Relaxed point defects in Y2AlSi2 (P4/mbm)

Each is one defect in a periodic cell, named by the atoms that it adds and removes. Nearby atoms may have rearranged, and its site needn't be the most stable one. Unless it was free, the lattice is the bulk crystal's, which may come from another functional.

One Y vacancy (Al12Si24Y23), relaxed in r2SCAN:
59
Lattice="6.855 6.855 0 -6.855 6.855 0 0 0 12.9288" pbc="T T T"
Al -0.009 0.023 0.003
Si 0.841 2.603 0.013
Al -3.404 3.418 0.003
Al 3.404 3.433 0.044
Si -0.825 4.269 0.013
Si -4.249 6.034 0.009
Al 0.006 6.831 0.044
Si 4.242 7.67 0.008
Si 2.534 5.962 0.059
Y -1.18 2.247 2.155
Y 4.586 5.597 2.155
Y -2.162 5.657 2.155
Y 2.169 8.014 2.155
Y -4.625 8.12 2.155
Y -1.21 9.072 2.155
Y 1.229 11.512 2.155
Al -0.009 0.023 4.306
Si 0.841 2.603 4.297
Al -3.404 3.418 4.306
Al 3.404 3.433 4.265
Si -0.825 4.269 4.297
Si -4.249 6.034 4.3
Si 2.534 5.962 4.25
Al 0.006 6.831 4.265
Si -2.569 7.713 4.32
Si 4.242 7.67 4.301
Si 0.851 9.451 4.313
Si -0.831 11.134 4.313
Y -1.226 2.201 6.468
Y 1.211 4.638 6.516
Y -2.198 5.636 6.463
Y 4.63 5.627 6.462
Y -4.647 8.084 6.463
Y 2.2 8.057 6.462
Y -1.213 9.07 6.475
Y 1.229 11.512 6.464
Al 0 0 8.619
Si 0.83 2.572 8.619
Al -3.427 3.428 8.619
Al 3.425 3.426 8.619
Si -0.855 4.258 8.619
Si -4.263 6.019 8.619
Si 2.579 6.006 8.619
Al -0.002 6.852 8.619
Si -2.584 7.699 8.619
Si 4.262 7.689 8.619
Si 0.854 9.451 8.619
Si -0.832 11.136 8.619
Y 1.211 4.638 10.722
Y -1.226 2.201 10.77
Y -2.198 5.636 10.776
Y 4.63 5.627 10.776
Y -4.647 8.084 10.776
Y 2.2 8.057 10.776
Y -1.213 9.07 10.763
Y 1.229 11.512 10.775
Si -2.569 7.713 12.918
Si 0.851 9.451 12.925
Si -0.831 11.134 12.925

One Al vacancy (Al11Si24Y24), relaxed in r2SCAN:
59
Lattice="6.855 6.855 0 -6.855 6.855 0 0 0 12.9288" pbc="T T T"
Si 0.873 2.607 0
Al -3.427 3.427 0
Al 3.427 3.427 0
Si -0.807 4.271 0
Si -4.248 5.982 0
Si 2.584 6.048 0
Al 0 6.855 0
Si -2.584 7.662 0
Si 4.248 7.728 0
Si 0.807 9.439 0
Si -0.873 11.103 0
Y -1.206 2.214 2.144
Y 4.641 5.649 2.144
Y -4.641 8.061 2.144
Y 1.206 11.496 2.144
Y 1.241 4.654 2.162
Y -2.201 5.614 2.162
Y 2.201 8.096 2.162
Y -1.241 9.056 2.162
Al 0 0 4.21
Si 0.863 2.59 4.306
Al -3.427 3.427 4.307
Al 3.427 3.427 4.307
Si -0.827 4.265 4.313
Si -4.264 5.992 4.306
Si 2.59 6.028 4.313
Al 0 6.855 4.312
Si -2.59 7.682 4.313
Si 4.264 7.718 4.306
Si 0.827 9.445 4.313
Si -0.863 11.119 4.306
Y -1.2 2.198 6.464
Y 1.233 4.647 6.464
Y -2.208 5.622 6.464
Y 4.657 5.655 6.464
Y -4.657 8.055 6.464
Y 2.208 8.088 6.464
Y -1.233 9.063 6.464
Y 1.2 11.512 6.464
Si 0.863 2.59 8.623
Al -3.427 3.427 8.622
Al 3.427 3.427 8.622
Si -0.827 4.265 8.616
Si -4.264 5.992 8.623
Si 2.59 6.028 8.616
Al 0 6.855 8.617
Si -2.59 7.682 8.616
Si 4.264 7.718 8.623
Si 0.827 9.445 8.616
Si -0.863 11.119 8.623
Al 0 0 8.719
Y -1.206 2.214 10.785
Y 1.241 4.654 10.767
Y -2.201 5.614 10.767
Y 4.641 5.649 10.785
Y -4.641 8.061 10.785
Y 2.201 8.096 10.767
Y -1.241 9.056 10.767
Y 1.206 11.496 10.785

One Si vacancy (Al12Si23Y24), relaxed in r2SCAN:
59
Lattice="6.855 6.855 0 -6.855 6.855 0 0 0 12.9288" pbc="T T T"
Si 0.831 2.571 0
Si -0.856 4.258 0
Si -4.26 6.022 0
Al -0.002 6.858 0
Al 6.8 6.885 0
Si 4.208 7.635 0
Si -2.57 7.712 0
Si 0.872 9.479 0
Al 3.457 10.227 0
Al -3.424 10.28 0
Si -0.804 11.154 0
Y -1.227 2.201 2.138
Y 1.229 4.656 2.103
Y 4.633 5.619 2.132
Y 2.191 8.061 2.132
Y -2.209 5.639 2.16
Y -4.644 8.073 2.16
Y -1.211 9.072 2.161
Y 1.226 11.508 2.155
Si 0.845 2.594 4.297
Si -0.833 4.272 4.297
Si -4.265 6.018 4.315
Si 2.581 6.008 4.27
Al -0.001 6.856 4.302
Al 6.847 6.861 4.301
Si -2.58 7.702 4.312
Si 4.267 7.695 4.301
Si 0.854 9.447 4.305
Al -3.426 10.281 4.302
Al 3.433 10.275 4.301
Si -0.835 11.137 4.305
Y -1.221 2.207 6.464
Y 1.223 4.651 6.464
Y -2.203 5.632 6.464
Y 4.642 5.635 6.464
Y -4.651 8.079 6.464
Y 2.208 8.069 6.464
Y -1.214 9.069 6.464
Y 1.223 11.505 6.464
Si 0.845 2.594 8.632
Si -0.833 4.272 8.632
Si -4.265 6.018 8.614
Al -0.001 6.856 8.627
Al 6.847 6.861 8.628
Si -2.58 7.702 8.617
Si 4.267 7.695 8.628
Si 0.854 9.447 8.624
Al -3.426 10.281 8.627
Al 3.433 10.275 8.628
Si -0.835 11.137 8.624
Si 2.581 6.008 8.659
Y -1.227 2.201 10.791
Y 1.229 4.656 10.826
Y -2.209 5.639 10.769
Y 4.633 5.619 10.797
Y -4.644 8.073 10.769
Y 2.191 8.061 10.797
Y -1.211 9.072 10.768
Y 1.226 11.508 10.774
